Relaxed point defects in Ba2DyTaO6 (I4/m)

Each is one defect in a periodic cell, named by the atoms that it adds and removes. Nearby atoms may have rearranged, and its site needn't be the most stable one. Unless it was free, the lattice is the bulk crystal's, which may come from another functional.

One O vacancy (Ba12Dy6O35Ta6), relaxed in r2SCAN:
59
Lattice="8.9479 2.9826 -4.2409 -2.9826 8.9479 -4.2409 20.8785 14.9132 -4.2409" pbc="T T T"
O 23.879 23.875 -10.729
Ba 20.871 23.861 -10.594
O 20.871 20.866 -10.484
O 10.185 13.351 -8.481
Ta 8.95 14.909 -8.483
Ta 14.911 14.911 -8.482
O 10.514 16.161 -8.498
O 16.453 16.169 -8.482
O 22.421 16.165 -8.51
O 19.603 16.437 -8.494
O 13.65 16.454 -8.474
Dy 17.89 17.888 -8.488
Dy 23.857 17.886 -8.479
O 16.183 19.34 -8.481
O 22.139 19.325 -8.491
O 19.326 19.608 -8.499
O 25.298 19.602 -8.459
Ta 20.873 20.872 -8.489
O 16.473 22.147 -8.501
O 19.601 22.41 -8.483
O 8.953 8.939 -6.49
O 8.91 14.883 -6.503
O 14.916 14.906 -6.482
O 20.893 14.924 -6.482
Ba 5.96 8.946 -6.369
Ba 11.925 8.956 -6.373
Ba 2.997 11.933 -6.367
Ba 8.945 11.927 -6.368
Ba 14.908 11.927 -6.37
Ba 20.871 11.942 -6.355
Ba 11.94 14.911 -6.36
Ba 17.898 14.91 -6.363
Ba 14.915 17.892 -6.36
Ba 20.867 17.9 -6.373
O 5.948 11.923 -6.243
O 11.917 11.902 -6.241
O 17.893 11.931 -6.241
O 17.874 17.877 -6.242
O 1.542 7.218 -4.257
O 7.483 7.242 -4.252
Dy 8.954 2.99 -4.242
O 7.246 4.43 -4.245
Ta 5.96 5.965 -4.243
O 10.616 7.428 -4.243
O 4.684 7.498 -4.243
Dy 2.973 8.948 -4.245
Dy 8.938 8.943 -4.245
Dy 14.917 8.954 -4.242
O 7.222 10.378 -4.247
O 13.192 10.374 -4.243
O 10.405 10.632 -4.212
O 4.411 10.666 -4.229
O 16.359 10.672 -4.241
Ta 11.93 11.922 -4.243
Ta 17.895 11.933 -4.243
O 16.645 13.485 -4.238
O 5.966 5.966 -2.246
Ba 8.936 5.977 -2.11
O 2.93 2.939 -1.984
